Relaxed surfaces of Ta3C3Zr2N (P3m1)

Miller indices refer to the conventional cell with roughly a = 3.2 Å, c = 12.9 Å. A slab's termination, or an adsorbate's site, needn't be the most stable one. Unless it was free, the lattice is the bulk crystal's, which may come from another functional.

A (10-13) slab (15 C, 5 N, 15 Ta and 10 Zr atoms), relaxed in r2SCAN with the first 9 atoms held:
45
Lattice="3.2017 0 0 1.6009 15.2924 0 0 0 24.8686" pbc="T T F"
Ta 1.601 5.2 12.153
C 3.202 3.746 12.312
Ta 1.601 2.142 12.374
C 3.202 0.571 12.457
Zr 3.202 10.908 12.549
N 1.601 12.598 12.544
Zr 3.202 14.248 12.511
C 1.601 9.248 12.575
Ta 3.202 7.766 12.715
C 3.202 3.634 7.733
C 3.202 6.761 7.656
Ta 1.6 8.177 7.739
N 3.202 0.335 7.846
Zr 1.601 2.005 7.855
Ta 1.601 5.158 7.889
C 1.601 12.262 7.861
Zr 3.202 13.955 7.954
Ta 3.202 10.81 8.15
Ta 3.201 6.711 9.934
C 1.601 5.224 9.984
C 1.601 2.08 10.071
Ta 3.202 3.647 10.072
Zr 3.202 0.455 10.159
Zr 1.601 12.431 10.247
N 3.202 14.115 10.152
C 3.202 10.763 10.278
Ta 1.601 9.257 10.407
Ta 3.202 3.732 14.47
C 1.601 2.236 14.606
Ta 3.202 0.634 14.654
Zr 1.601 12.737 14.81
C 3.202 14.36 14.794
C 3.202 7.765 14.942
Zr 1.601 9.404 14.893
Ta 1.601 6.282 14.994
N 3.202 11.087 14.958
Ta 1.601 2.182 16.72
Ta 3.202 14.429 16.884
C 3.202 0.753 17.001
Ta 3.202 4.792 17.146
Zr 3.202 11.224 17.123
Zr 3.202 7.909 17.172
N 1.601 9.562 17.229
C 1.601 12.875 17.158
C 1.601 6.198 17.278

A (10-12) slab (15 C, 5 N, 15 Ta and 10 Zr atoms), relaxed in r2SCAN with the first 17 atoms held:
45
Lattice="3.2017 0 0 0 13.9791 0 0 0 27.8533" pbc="T T F"
N 1.601 0.353 11.744
Zr 0 12.666 12.031
C 1.601 11.033 12.332
Ta 1.601 6.972 12.591
Ta 0 9.595 12.718
C 0 5.565 12.989
Ta 1.601 3.993 13.317
C 0 2.458 13.661
Zr 1.601 0.874 13.983
N 0 13.232 14.289
Zr 1.601 11.566 14.576
C 0 9.933 14.877
Ta 0 5.872 15.136
Ta 1.601 8.495 15.263
C 1.601 4.465 15.535
Ta 0 2.893 15.862
C 1.601 1.358 16.206
C 0 7.7 7.911
Ta 1.601 9.033 7.862
Ta 1.601 6.178 8.431
C 0 4.66 8.509
Zr 1.601 3.101 8.901
N 0 1.459 9.168
Zr 1.601 13.843 9.557
C 0 12.207 9.735
Ta 1.601 10.764 10.149
Ta 0 8.084 10.172
C 1.601 6.615 10.481
Ta 0 5.079 10.809
C 1.601 3.544 11.086
Zr 0 1.964 11.43
Zr 0 13.741 16.495
N 1.601 12.143 16.893
Zr 0 10.471 17.13
C 1.601 8.881 17.418
Ta 1.601 4.734 17.709
Ta 0 7.425 17.731
C 0 3.318 18.127
Ta 1.601 1.747 18.268
C 0 0.264 18.791
Zr 1.601 12.623 19.022
N 0 11.026 19.401
Zr 1.601 9.392 19.609
Ta 1.601 6.415 19.992
C 0 7.74 20.021
